Relaxed structures from a DFT study of La in place of Hf paired with a vacancy of O at the 180° domain wall on (010) in polar orthorhombic (Pca21) HfO2

They can include metastable forms and reference structures, such as a clean host or a free molecule. Learned potentials proposed many of the starting structures, and made any amorphous part.

The defect with the wall at one place (Hf55LaO111, charge +1), relaxed in r2SCAN+rVV10:
167
Lattice="5.0433 5.2312 0 -5.0433 5.2312 0 -0.0003 0.0004 35.0607" pbc="T T T"
O 1.19 1.25 0.233
O 1.19 6.481 0.233
O -1.334 6.601 0.237
O 3.709 6.601 0.237
Hf -0.036 2.793 1.146
Hf -2.558 5.048 1.142
Hf 2.486 5.048 1.142
Hf -0.036 8.025 1.146
O 1.837 3.274 2.103
O -0.688 4.558 2.104
O 4.355 4.558 2.104
O 1.838 8.505 2.103
O -0.675 1.943 2.885
O -3.201 5.881 2.883
O 1.843 5.88 2.883
O -0.674 7.174 2.885
Hf -0.029 0.163 3.821
Hf -0.028 5.394 3.821
Hf -2.551 7.653 3.817
Hf 2.492 7.653 3.817
O -1.303 3.837 4.777
O -3.826 3.969 4.777
O 1.217 3.97 4.778
O -1.303 9.068 4.777
O 1.229 1.359 5.206
O -1.295 6.444 5.205
O 3.749 6.445 5.207
O 1.229 6.59 5.207
Hf -0.043 2.762 6.13
Hf -2.564 5.032 6.124
Hf 2.48 5.033 6.128
Hf -0.044 7.992 6.13
O 1.798 3.272 7.12
O -0.731 4.512 7.122
O 4.317 4.514 7.122
O 1.796 8.504 7.122
O -0.712 1.909 7.865
O -3.244 5.873 7.859
O 1.805 5.87 7.862
O -0.717 7.135 7.859
Hf -0.042 0.138 8.803
Hf -0.047 5.364 8.805
Hf -2.57 7.626 8.799
Hf 2.477 7.637 8.801
O -1.325 3.807 9.79
O 1.197 3.943 9.781
O -1.321 9.037 9.775
O 1.202 9.192 9.782
O 1.222 1.338 10.216
O -1.307 6.411 10.191
O 3.741 6.415 10.203
O 1.219 6.571 10.195
Hf -0.059 2.731 11.128
Hf -2.58 5.016 11.133
Hf 2.47 5 11.096
Hf -0.057 7.97 11.107
O 1.779 3.255 12.136
O -0.747 4.484 12.12
O 4.293 4.487 12.128
O 1.778 8.483 12.117
O 1.784 5.851 12.828
O -0.751 7.113 12.82
O -0.703 1.875 12.879
O -3.252 5.842 12.917
Hf -0.07 0.078 13.818
Hf -0.025 5.369 13.757
Hf -2.584 7.615 13.808
Hf 2.455 7.578 13.775
O -1.342 3.785 14.742
O 1.188 3.932 14.812
O -1.32 8.987 14.795
O 1.196 9.116 14.788
O -1.297 6.394 15.125
O 3.692 6.325 15.166
O 1.187 6.599 15.172
O -3.83 6.483 15.372
Hf -2.479 4.934 15.981
Hf -0.101 2.731 16.149
Hf 2.368 5.017 16.177
Hf -0.119 7.948 16.166
O -0.828 4.483 17.133
O 3.877 4.204 17.245
O 1.526 3.168 17.314
O -3.519 3.678 17.342
O -1.037 1.914 17.677
O -1.043 6.94 17.745
O 1.613 6.069 17.762
La 0.085 0.159 18.735
Hf -0.025 5.411 18.878
Hf 2.509 7.742 18.949
Hf -2.381 7.94 18.965
O -1.145 3.873 19.806
O 1.364 4.179 19.888
O -3.604 4.033 20.007
O -1.168 9.087 20.015
O 1.409 1.558 20.13
O -1.192 6.514 20.24
O 1.263 6.683 20.223
O -1.277 1.39 20.326
Hf 0.086 2.84 21.251
Hf -2.406 5.135 21.294
Hf 2.595 5.164 21.304
Hf 0.117 8.066 21.343
O 1.91 3.361 22.216
O -0.598 4.609 22.191
O 4.438 4.631 22.239
O -3.115 3.355 22.279
O -3.184 5.988 22.935
O -0.625 2.01 22.978
O 1.851 5.987 22.972
O -0.662 7.208 22.98
Hf 0.018 0.239 23.965
Hf 0.013 5.458 23.97
Hf -2.517 7.732 23.953
Hf 2.551 7.724 23.987
O 1.229 3.916 24.863
O -1.287 4.038 24.866
O 3.751 4.033 24.862
O 1.232 9.145 24.872
O 1.268 1.419 25.314
O -1.265 6.527 25.316
O 3.787 6.523 25.326
O 1.258 6.639 25.323
Hf -0.036 2.842 26.263
Hf -2.565 5.096 26.258
Hf 2.482 5.09 26.257
Hf -0.045 8.073 26.256
O -1.923 3.313 27.188
O 3.117 3.313 27.192
O -4.446 4.612 27.195
O 0.601 4.609 27.195
O 0.592 1.98 27.971
O -1.929 5.935 27.974
O 3.113 5.935 27.973
O 0.588 7.214 27.971
Hf -0.068 0.206 28.936
Hf -0.067 5.439 28.936
Hf -2.588 7.702 28.934
Hf 2.454 7.703 28.93
O 1.189 3.884 29.861
O -1.33 4.016 29.86
O 3.713 4.016 29.862
O 1.189 9.115 29.861
O 1.195 1.27 30.298
O -1.329 1.397 30.299
O 1.195 6.502 30.298
O -1.328 6.627 30.3
Hf -0.078 2.815 31.241
Hf -2.599 5.073 31.237
Hf 2.443 5.074 31.237
Hf -0.077 8.046 31.241
O -1.956 3.295 32.184
O 3.087 3.295 32.184
O 0.57 4.587 32.185
O 0.57 9.818 32.186
O 0.567 1.966 32.968
O -1.951 5.907 32.968
O 3.093 5.907 32.968
O 0.568 7.197 32.969
Hf -0.078 0.189 33.916
Hf -0.078 5.42 33.916
Hf -2.599 7.674 33.912
Hf 2.444 7.674 33.912
O -1.303 3.868 34.833
O -3.827 3.986 34.837
O 1.216 3.986 34.837
O -1.303 9.099 34.833
